Relaxed structures: Pm-3m ScAl3(100) on P4/mmm Ba2Nb5O9(001)

1 cell of ScAl3(100) on 1 of Ba2Nb5O9(001), with [001] along [100]; the film is strained by +2.2% and +2.2% in the plane and −1.2% along its normal. The learned potential PET-MAD placed the film on the substrate, for up to three pairs of terminations. DFT then relaxed up to 6 Å on each side of the interface, with the rest of the substrate held and the rest of the film rigid, and the same atoms of each slab alone.

The interface (9 Al, 2 Ba, 5 Nb, 9 O and 3 Sc atoms), relaxed in r2SCAN+rVV10:
28
Lattice="4.1681 0 0 0 4.1681 0 0 0 35.84" pbc="T T F"
O 2.078 2.077 6.915
Ba 0.007 4.166 7.046
Nb 2.084 2.082 8.892
O 4.167 2.082 8.876
O 2.086 4.165 8.876
O 2.082 2.081 10.866
Ba 0.001 4.167 11.015
O 0 2.083 12.896
O 2.084 4.167 12.896
Nb 2.084 2.083 13.033
Nb 0.001 2.083 14.997
Nb 2.085 4.168 14.997
O 0.001 4.167 15.053
O 0.002 2.083 17.112
Nb 2.086 2.084 17.059
O 2.085 4.168 17.112
Al 2.087 0 18.983
Al 0.003 2.085 18.983
Al 0.003 0.001 20.848
Sc 2.087 2.085 20.835
Al 2.088 0.001 22.895
Al 0.004 2.086 22.896
Al 0.005 0.002 24.895
Sc 2.087 2.085 24.885
Al 2.088 0.002 26.941
Al 0.005 2.089 26.94
Al 0.005 0.003 28.933
Sc 2.088 2.086 28.921

The strained slab of Pm-3m ScAl3(100) alone (9 Al and 3 Sc atoms), relaxed in r2SCAN+rVV10:
12
Lattice="4.1681 0 0 0 4.1681 0 0 0 24" pbc="T T F"
Al 2.091 0.004 6.914
Al 0.007 2.089 6.914
Al 0.007 0.004 8.908
Sc 2.091 2.088 8.97
Al 2.091 0.004 11.003
Al 0.007 2.088 11.003
Al 0.008 0.005 13.022
Sc 2.091 2.087 13.012
Al 2.092 0.005 15.068
Al 0.008 2.091 15.067
Sc 2.091 2.088 17.048
Al 0.008 0.006 17.06

The interface (9 Al, 2 Ba, 5 Nb, 9 O and 3 Sc atoms), relaxed in r2SCAN+rVV10:
28
Lattice="4.1681 0 0 0 4.1681 0 0 0 35.84" pbc="T T F"
O 2.078 2.077 6.706
Ba 0.007 4.166 6.837
Nb 2.084 2.082 8.683
O 4.167 2.082 8.667
O 2.086 4.165 8.667
O 2.082 2.081 10.657
Ba 0.001 4.167 10.806
O 0.001 2.083 12.703
O 2.085 4.166 12.676
Nb 2.085 2.082 12.823
Nb 0.002 2.082 14.822
O 0.002 4.165 14.826
Nb 2.086 4.166 14.796
O 0.003 2.082 16.931
Nb 2.087 2.082 16.905
O 2.087 4.166 16.854
Al 2.089 4.165 18.969
Sc 0.005 2.081 19.082
Al 0.006 4.164 21.029
Al 2.09 2.08 21.096
Sc 0.007 2.08 23.064
Al 2.091 4.164 23.071
Al 2.093 2.081 25.11
Al 0.005 4.163 25.111
Sc 0.006 2.078 27.11
Al 2.091 4.165 27.173
Al 2.09 2.083 29.169
Al 0.01 4.16 29.169

The strained slab of Pm-3m ScAl3(100) alone (9 Al and 3 Sc atoms), relaxed in r2SCAN+rVV10:
12
Lattice="4.1681 0 0 0 4.1681 0 0 0 24" pbc="T T F"
Sc 0.01 2.077 6.934
Al 2.094 4.161 7.033
Al 2.095 2.077 8.947
Al 0.01 4.161 8.947
Sc 0.01 2.076 10.974
Al 2.094 4.161 10.98
Al 2.096 2.078 12.999
Al 0.008 4.159 13
Sc 0.009 2.075 14.999
Al 2.094 4.162 15.063
Al 2.093 2.079 17.058
Al 0.013 4.157 17.058

The interface (9 Al, 2 Ba, 5 Nb, 9 O and 3 Sc atoms), relaxed in r2SCAN+rVV10:
28
Lattice="4.1681 0 0 0 4.1681 0 0 0 36" pbc="T T F"
O 2.082 0.002 6.522
O 0.001 2.089 6.524
Nb 2.091 2.091 6.639
Nb 0.001 2.083 8.579
Nb 2.087 4.161 8.58
O 0.002 4.167 8.686
Nb 2.086 2.085 10.638
O 2.084 0 10.75
O 0 2.084 10.75
Ba 0.001 0 12.627
O 2.086 2.085 12.763
O 2.086 0.001 14.713
O 0.002 2.085 14.713
Nb 2.085 2.085 14.724
Ba 0.002 0.001 16.471
O 2.086 2.084 16.808
Sc 2.086 2.083 18.992
Al 0.001 4.166 19.622
Al 0.002 2.082 21.332
Al 2.086 4.166 21.332
Sc 2.086 2.082 23.39
Al 0.002 4.166 23.37
Al 0.004 2.083 25.415
Al 2.084 4.165 25.416
Sc 2.084 2.081 27.415
Al 0.002 4.167 27.478
Al 0.001 2.085 29.474
Al 2.089 4.162 29.474
